Relaxed structures from a DFT study of the aqueous equilibrium [Hf(C6H5O7)(OH)(H2O)3] ⇌ [Hf(C6H5O7)(OH)2(H2O)2]⁻ + H⁺; ligand, in any protonation state: citrate

They can include metastable forms and fragments. Learned potentials proposed many of the starting structures.

A dissolved species (6 C, 11 H, 1 Hf and 11 O atoms, charge -1, singlet), relaxed in B3LYP-D4 in a continuum of water:
29
pbc="F F F"
Hf -1.362 -0.796 0.627
O 0.66 -0.273 0.295
C 0.893 1.018 -0.231
C 0.687 1.012 -1.762
C -0.66 0.504 -2.274
O -1.427 -0.158 -1.476
O -0.961 0.724 -3.459
C 2.329 1.464 0.119
C 3.405 0.444 -0.206
O 3.063 -0.828 -0.079
O 4.544 0.76 -0.522
C -0.127 1.99 0.408
O -1.148 1.405 0.928
O 0.041 3.215 0.376
H 1.451 0.358 -2.216
H 0.852 2.019 -2.173
H 2.582 2.411 -0.373
H 2.392 1.628 1.209
O -1.267 -0.987 2.642
O -0.127 -2.734 0.409
O -3.43 0.209 0.794
O -2.759 -2.23 0.159
H -2.533 -3.045 -0.308
H -1.789 -1.637 3.131
H 0.805 -2.707 0.679
H -3.5 1.003 1.348
H -4.171 -0.374 1.029
H -0.499 -3.545 0.794
H 2.056 -0.849 0.13

A dissolved species (6 C, 9 H, 1 Hf and 10 O atoms, charge -1, singlet), relaxed in B3LYP-D4 in a continuum of water:
26
pbc="F F F"
Hf 1.455 0.897 1.137
O -0.4 0.668 -0.178
C -0.837 -0.703 -0.239
C -1.664 -0.999 1.018
C -1.03 -0.697 2.376
O 0.067 0.002 2.419
O -1.591 -1.096 3.398
C -1.668 -0.897 -1.515
C -0.968 -0.391 -2.785
O -1.182 -0.967 -3.87
O -0.219 0.64 -2.648
C 0.428 -1.611 -0.258
O 1.5 -1.048 0.191
O 0.361 -2.777 -0.646
H -2.585 -0.395 0.97
H -1.977 -2.053 1.017
H -1.942 -1.953 -1.63
H -2.601 -0.32 -1.41
O 0.974 2.8 1.382
O 3.11 0.674 2.209
O 2.432 1.374 -0.836
H -0.245 0.905 -1.175
H 0.332 3.409 0.996
H 3.646 1.263 2.756
H 2.568 2.312 -1.054
H 2.034 0.964 -1.626

A dissolved species (6 C, 9 H, 1 Hf and 10 O atoms, charge -1, singlet), relaxed in B3LYP-D4 in a continuum of water:
26
pbc="F F F"
Hf -0.665 -1.787 -1.375
O 0.657 -0.606 0.185
C -0.028 0.559 0.692
C -0.974 0.108 1.812
C -2.027 -0.947 1.476
O -1.905 -1.617 0.382
O -2.942 -1.143 2.286
C 0.986 1.561 1.256
C 2.027 1.978 0.251
O 2.49 3.206 0.435
O 2.433 1.242 -0.639
C -0.848 1.181 -0.478
O -1.136 0.368 -1.428
O -1.192 2.365 -0.427
H -0.361 -0.311 2.627
H -1.489 0.987 2.224
H 0.469 2.441 1.657
H 1.527 1.086 2.093
O 0.152 -3.501 -0.707
O 0.762 -1.38 -2.746
O -2.169 -2.45 -2.528
H 1.458 -0.28 -0.287
H 3.195 3.4 -0.215
H 0.81 -3.599 -0.006
H 0.984 -0.49 -3.049
H -2.215 -2.373 -3.491

A dissolved species (6 C, 11 H, 1 Hf and 11 O atoms, charge -1, singlet), relaxed in B3LYP-D4 in a continuum of water:
29
pbc="F F F"
Hf -1.048 1.395 1.109
O 0.214 -0.157 0.585
C 0.157 -0.757 -0.669
C 1.549 -1.209 -1.118
C 2.555 -0.097 -1.247
O 2.324 1.102 -1.179
O 3.783 -0.557 -1.486
C -0.83 -1.977 -0.647
C -0.7 -2.789 0.623
O -1.392 -2.392 1.676
O 0.009 -3.788 0.699
C -0.483 0.242 -1.675
O -1.153 1.185 -1.111
O -0.388 0.075 -2.898
H 1.505 -1.713 -2.096
H 1.949 -1.949 -0.407
H -1.859 -1.598 -0.712
H -0.64 -2.631 -1.507
O -2.305 2.969 0.715
O -0.413 1.746 2.995
O -2.447 -0.046 1.563
O 0.778 2.68 0.459
H -3.377 0.106 1.779
H -2.583 3.513 1.466
H 1.328 2.157 -0.172
H 0.353 2.27 3.263
H -1.867 -1.489 1.568
H 4.404 0.19 -1.587
H 0.576 3.519 0.014

A dissolved species with 12 outer waters (6 C, 35 H, 1 Hf and 23 O atoms, charge -1, singlet), relaxed in B3LYP-D4 in a continuum of water:
65
pbc="F F F"
Hf -0.504 0.459 -0.398
O 1.565 0.72 -0.274
C 2.39 -0.289 -0.821
C 2.522 -0.086 -2.347
C 1.198 0.018 -3.096
O 0.107 -0.043 -2.423
O 1.2 0.157 -4.333
C 3.771 -0.248 -0.136
C 4.387 1.136 -0.041
O 5.6 1.322 -0.062
O 3.558 2.147 0.125
C 1.713 -1.656 -0.544
O 0.464 -1.583 -0.264
O 2.362 -2.712 -0.607
H 3.082 0.843 -2.54
H 3.105 -0.904 -2.797
H 3.661 -0.593 0.906
H 4.482 -0.917 -0.633
O -0.689 -0.308 1.729
O -0.686 2.196 0.741
O -1.39 1.965 -1.805
O -2.286 -0.581 -0.708
H -0.633 3.016 0.23
H -0.99 0.251 2.493
H -1.432 1.741 -2.772
H -2.341 -1.491 -0.382
H -2.247 2.42 -1.566
H 2.603 1.773 0.045
H 0.072 -0.858 2.081
O -3.764 3.018 -1.198
H -3.705 3.763 -0.581
H -4.106 2.264 -0.658
O -4.364 0.793 0.274
H -3.632 0.215 -0.086
H -5.185 0.287 0.189
O -1.565 1.26 -4.459
H -0.678 0.852 -4.545
H -2.15 0.52 -4.168
O -3.146 -0.699 -3.295
H -2.848 -0.649 -2.347
H -4.086 -0.466 -3.275
O 7.37 -0.793 -0.484
H 6.748 -0.047 -0.33
H 8.251 -0.401 -0.389
O -3.023 2.447 2.121
H -2.187 2.412 1.586
H -3.63 1.863 1.62
O -2.723 -2.244 2.112
H -3.545 -1.924 1.709
H -2.078 -1.518 1.964
O -1.127 -3.78 0.356
H -0.585 -3.021 0.04
H -1.766 -3.363 0.973
O 0.82 2.415 3.016
H 0.339 2.361 2.153
H 0.201 1.976 3.624
O -1.594 1.031 3.902
H -2.266 1.559 3.394
H -2.095 0.427 4.469
O 1.306 -1.718 2.766
H 1.192 -1.82 3.722
H 1.339 -2.641 2.405
O 1.382 -4.199 1.566
H 1.817 -3.828 0.765
H 0.44 -4.245 1.288

A dissolved species with 12 outer waters (6 C, 35 H, 1 Hf and 23 O atoms, charge -1, singlet), relaxed in B3LYP-D4 in a continuum of water:
65
pbc="F F F"
Hf -0.374 0.662 0.46
O 1.711 0.526 0.236
C 2.227 -0.551 -0.515
C 2.08 -0.262 -2.029
C 0.648 -0.06 -2.5
O -0.22 0.411 -1.683
O 0.345 -0.339 -3.679
C 3.702 -0.783 -0.137
C 4.549 0.475 -0.119
O 5.745 0.466 -0.396
O 3.953 1.587 0.264
C 1.375 -1.806 -0.205
O 0.184 -1.535 0.188
O 1.826 -2.946 -0.386
H 2.625 0.669 -2.26
H 2.537 -1.065 -2.621
H 3.744 -1.183 0.89
H 4.176 -1.517 -0.798
O 0.056 -0.182 2.54
O -0.026 2.353 1.646
O -1.572 2.318 -0.531
O -2.263 -0.084 0.785
H -0.042 3.195 1.169
H -0.706 -0.222 3.184
H -1.927 2.199 -1.459
H -2.497 -0.767 1.438
H -2.361 2.53 0.027
H 2.952 1.373 0.373
H 0.763 0.333 2.997
O -3.233 -1.49 -1.327
H -2.916 -0.886 -0.602
H -4.2 -1.467 -1.272
O -2.119 2.47 3.402
H -1.311 2.478 2.822
H -1.99 3.176 4.053
O -2.453 -0.432 -3.794
H -2.706 -0.855 -2.94
H -1.468 -0.447 -3.801
O 0.088 -5.124 -0.588
H 0.737 -4.388 -0.511
H -0.743 -4.698 -0.296
O -2.026 -0.207 4.207
H -2.271 0.714 3.964
H -2.586 -0.809 3.675
O -3.754 2.185 1.152
H -3.352 2.46 2.004
H -3.389 1.272 1.038
O 7.22 2.821 -0.128
H 6.663 2.013 -0.209
H 6.641 3.469 0.301
O -1.891 -3.33 0.399
H -1.101 -2.736 0.387
H -2.468 -2.923 -0.281
O 1.84 1.717 3.446
H 1.607 2.071 4.317
H 1.213 2.153 2.808
O -2.592 2.166 -2.994
H -3.519 2.45 -2.991
H -2.606 1.228 -3.326
O -3.162 -2.208 2.57
H -2.727 -2.73 1.849
H -4.113 -2.291 2.405
O 2.201 -1.321 -5.468
H 1.54 -0.966 -4.828
H 1.738 -1.333 -6.319

A dissolved species with 12 outer waters (6 C, 35 H, 1 Hf and 23 O atoms, charge -1, singlet), relaxed in B3LYP-D4 in a continuum of water:
65
pbc="F F F"
Hf -1.195 0.366 0.547
O 0.094 -1.087 -0.389
C -0.052 -1.424 -1.751
C 1.32 -1.616 -2.409
C 2.228 -0.42 -2.262
O 1.816 0.736 -2.179
O 3.508 -0.716 -2.251
C -0.899 -2.723 -1.884
C -0.558 -3.838 -0.914
O -0.032 -3.492 0.241
O -0.825 -5.013 -1.153
C -0.879 -0.314 -2.444
O -1.506 0.466 -1.631
O -0.957 -0.262 -3.676
H 1.195 -1.8 -3.489
H 1.818 -2.501 -1.989
H -1.954 -2.484 -1.667
H -0.859 -3.119 -2.906
O -2.239 2.087 0.928
O -0.096 0.036 2.257
O -2.711 -0.858 0.929
O 0.463 1.868 -0.113
H -2.753 -1.764 1.304
H -2.037 2.897 0.429
H 1.056 2.297 0.564
H 0.824 -0.26 2.119
H 0.076 -2.472 0.227
H 4.074 0.116 -2.06
H 1.028 1.5 -0.83
O -0.915 -2.011 3.866
H -0.102 -2.496 4.071
H -0.624 -1.26 3.283
O -2.24 3.188 3.408
H -2.286 2.781 2.5
H -2.381 4.135 3.265
O -2.853 2.79 -2.485
H -2.287 3.426 -1.999
H -2.485 1.923 -2.206
O 4.953 1.307 -1.526
H 4.73 2.13 -1.988
H 4.596 1.415 -0.599
O 1.937 3.074 1.759
H 1.383 2.877 2.567
H 1.967 4.039 1.676
O -1.969 -5.836 1.323
H -2.743 -6.389 1.14
H -1.544 -5.699 0.45
O 2.375 -0.914 1.104
H 1.657 -1.025 0.435
H 2.744 -1.799 1.243
O 3.974 1.317 0.978
H 3.439 0.488 0.999
H 3.342 2.012 1.262
O 0.358 2.256 3.77
H 0.182 1.408 3.285
H -0.514 2.712 3.733
O -1.035 4.118 -0.825
H -0.364 3.416 -0.676
H -0.575 4.962 -0.709
O -2.787 -3.298 2.282
H -2.079 -2.968 2.882
H -2.472 -4.162 1.936
O -1.727 2.104 -4.968
H -1.444 1.244 -4.586
H -2.163 2.53 -4.199

A dissolved species with 12 outer waters (6 C, 35 H, 1 Hf and 23 O atoms, charge -1, singlet), relaxed in B3LYP-D4 in a continuum of water:
65
pbc="F F F"
Hf -0.35 0.047 0.972
O 0.904 -1.561 0.415
C 0.959 -2.075 -0.889
C 2.428 -2.307 -1.334
C 3.232 -1.03 -1.402
O 3.584 -0.401 -0.404
O 3.512 -0.635 -2.625
C 0.173 -3.413 -0.947
C 0.444 -4.374 0.195
O 0.855 -3.857 1.332
O 0.224 -5.579 0.094
C 0.246 -1.089 -1.849
O -0.334 -0.093 -1.257
O 0.237 -1.277 -3.065
H 2.439 -2.803 -2.311
H 2.9 -2.967 -0.591
H -0.906 -3.19 -0.873
H 0.333 -3.936 -1.897
O -1.297 1.835 0.881
O 0.203 -0.066 2.939
O -2.024 -1.085 1.133
O 1.543 1.253 0.571
H -2.075 -1.913 1.657
H -1.144 2.61 0.303
H 1.806 2.038 1.128
H 0.931 -0.626 3.244
H 0.93 -2.834 1.19
H 4.023 0.252 -2.632
H 2.348 0.752 0.329
O -2.212 -3.344 2.794
H -1.574 -3.171 3.502
H -2.04 -4.277 2.524
O 2.044 3.364 2.109
H 2.958 3.433 2.425
H 1.515 3.074 2.899
O 4.732 1.642 -2.763
H 4.1 2.28 -2.329
H 5.535 1.666 -2.22
O -2.905 0.594 -2.273
H -3.444 0.245 -1.519
H -1.98 0.416 -2.002
O 2.9 3.269 -1.651
H 2.901 3.154 -0.689
H 2.019 2.911 -1.942
O -4.29 -0.259 -0.05
H -3.487 -0.649 0.392
H -4.358 0.624 0.377
O 0.447 2.374 4.067
H 0.35 1.45 3.707
H 0.845 2.268 4.944
O -3.957 2.224 1.217
H -2.975 2.084 1.127
H -4.153 2.959 0.616
O -1.793 -5.996 2.052
H -1.029 -6.01 1.438
H -1.51 -6.523 2.814
O -3.454 3.253 -2.226
H -4.273 3.343 -1.716
H -3.269 2.274 -2.247
O -1.19 3.966 -0.945
H -1.091 4.918 -0.803
H -2.071 3.833 -1.384
O 0.466 2.39 -2.474
H -0.104 3.022 -1.976
H 0.226 1.519 -2.1

A dissolved species with 12 outer waters (6 C, 37 H, 1 Hf and 24 O atoms, charge -1, singlet), relaxed in B3LYP-D4 in a continuum of water:
68
pbc="F F F"
Hf -0.066 0.244 -0.218
O 2.049 0.154 -0.054
C 2.78 -0.749 -0.85
C 3.023 -0.115 -2.232
C 1.767 0.428 -2.896
O 0.626 0.238 -2.331
O 1.874 1.033 -3.98
C 4.113 -1.099 -0.151
C 4.87 0.089 0.418
O 6.092 0.122 0.49
O 4.131 1.076 0.895
C 1.943 -2.038 -1.008
O 0.719 -1.914 -0.669
O 2.466 -3.081 -1.442
H 3.734 0.72 -2.133
H 3.482 -0.839 -2.924
H 3.899 -1.748 0.716
H 4.779 -1.654 -0.822
O 0.073 -0.799 1.732
O 0.503 2.043 0.839
O -1.154 1.904 -1.441
O -1.707 -0.932 -0.853
H 1.411 2.285 0.61
H -0.702 -1.078 2.299
H -0.831 2.133 -2.349
H -1.414 -1.706 -1.354
H -1.272 2.754 -0.955
H 3.149 0.862 0.633
H 0.864 -0.66 2.317
O -1.912 1.001 0.98
H -1.916 1.102 1.96
H -2.849 0.859 0.713
O 0.636 2.062 3.465
H 0.932 2.935 3.761
H 0.583 2.107 2.457
O -3.52 -1.879 0.934
H -4.156 -1.141 0.897
H -2.823 -1.59 0.284
O -4.589 0.679 0.283
H -4.43 0.631 -0.691
H -5.167 1.444 0.423
O 1.325 -5.499 -0.648
H 0.571 -5.143 -0.132
H 1.746 -4.679 -0.992
O -2.022 -1.514 3.196
H -2.186 -0.603 3.516
H -2.645 -1.645 2.436
O -1.058 4.081 0.239
H -0.442 3.371 0.593
H -1.809 4.091 0.851
O -3.54 0.362 -2.246
H -3.114 1.236 -2.255
H -2.872 -0.181 -1.727
O -1.932 1.241 3.719
H -2.522 1.918 4.081
H -1.013 1.609 3.783
O -0.707 -3.943 0.557
H -0.234 -3.19 0.132
H -0.692 -3.737 1.504
O -0.453 2.551 -4.047
H 0.412 2.076 -4.101
H -1.072 1.9 -4.423
O 2.117 -0.233 3.385
H 1.728 0.662 3.54
H 2.92 -0.069 2.864
O -1.46 -0.271 -4.251
H -2.281 -0.147 -3.738
H -0.752 -0.128 -3.588

A dissolved species with 12 outer waters (6 C, 37 H, 1 Hf and 24 O atoms, charge -1, singlet), relaxed in B3LYP-D4 in a continuum of water:
68
pbc="F F F"
Hf -1.028 -0.155 0.222
O 1.135 -0.056 0.189
C 1.846 -1.088 -0.457
C 1.891 -0.808 -1.973
C 0.543 -0.464 -2.582
O -0.511 -0.531 -1.86
O 0.486 -0.12 -3.784
C 3.275 -1.173 0.124
C 3.959 0.176 0.26
O 5.18 0.311 0.182
O 3.176 1.195 0.519
C 1.095 -2.41 -0.198
O -0.095 -2.268 0.23
O 1.645 -3.507 -0.424
H 2.564 0.04 -2.174
H 2.302 -1.669 -2.523
H 3.224 -1.583 1.147
H 3.909 -1.84 -0.47
O -0.479 -0.397 2.365
O -0.683 1.913 0.21
O -2.722 0.576 -1.288
O -2.577 -1.581 0.538
H -0.075 2.201 -0.502
H -1.159 -0.415 3.093
H -2.391 0.931 -2.154
H -2.197 -2.469 0.484
H -3.358 1.223 -0.949
H 2.164 0.83 0.454
H 0.319 0.078 2.729
O -2.707 0.957 1.479
H -2.576 1.897 1.281
H -3.675 0.773 1.358
O -4.11 -1.703 2.757
H -4.78 -1.025 2.557
H -3.529 -1.685 1.946
O 1.55 1.024 3.384
H 1.244 1.894 3.019
H 1.442 1.097 4.344
O 6.812 -1.852 -0.448
H 7.713 -1.497 -0.417
H 6.235 -1.087 -0.221
O -1.792 1.512 -3.687
H -1.024 0.915 -3.849
H -2.406 1.34 -4.417
O -4.981 -1.574 -0.624
H -4.047 -1.607 -0.266
H -4.889 -1.24 -1.529
O 0.58 3.213 2.095
H -0.018 3.822 2.552
H 0.018 2.718 1.413
O 1.105 2.914 -1.785
H 0.68 3.609 -2.309
H 1.649 3.393 -1.116
O -2.249 -0.592 4.372
H -3.005 -0.982 3.856
H -2.564 0.277 4.663
O 2.583 3.967 0.328
H 3.091 3.136 0.394
H 1.875 3.842 1.003
O 2.769 0.014 -5.318
H 1.948 -0.034 -4.772
H 2.462 0.267 -6.201
O -5.351 0.405 1.197
H -5.367 -0.245 0.448
H -5.951 1.124 0.948
O 0.041 -5.694 0
H 0.598 -4.887 -0.143
H -0.811 -5.345 0.299
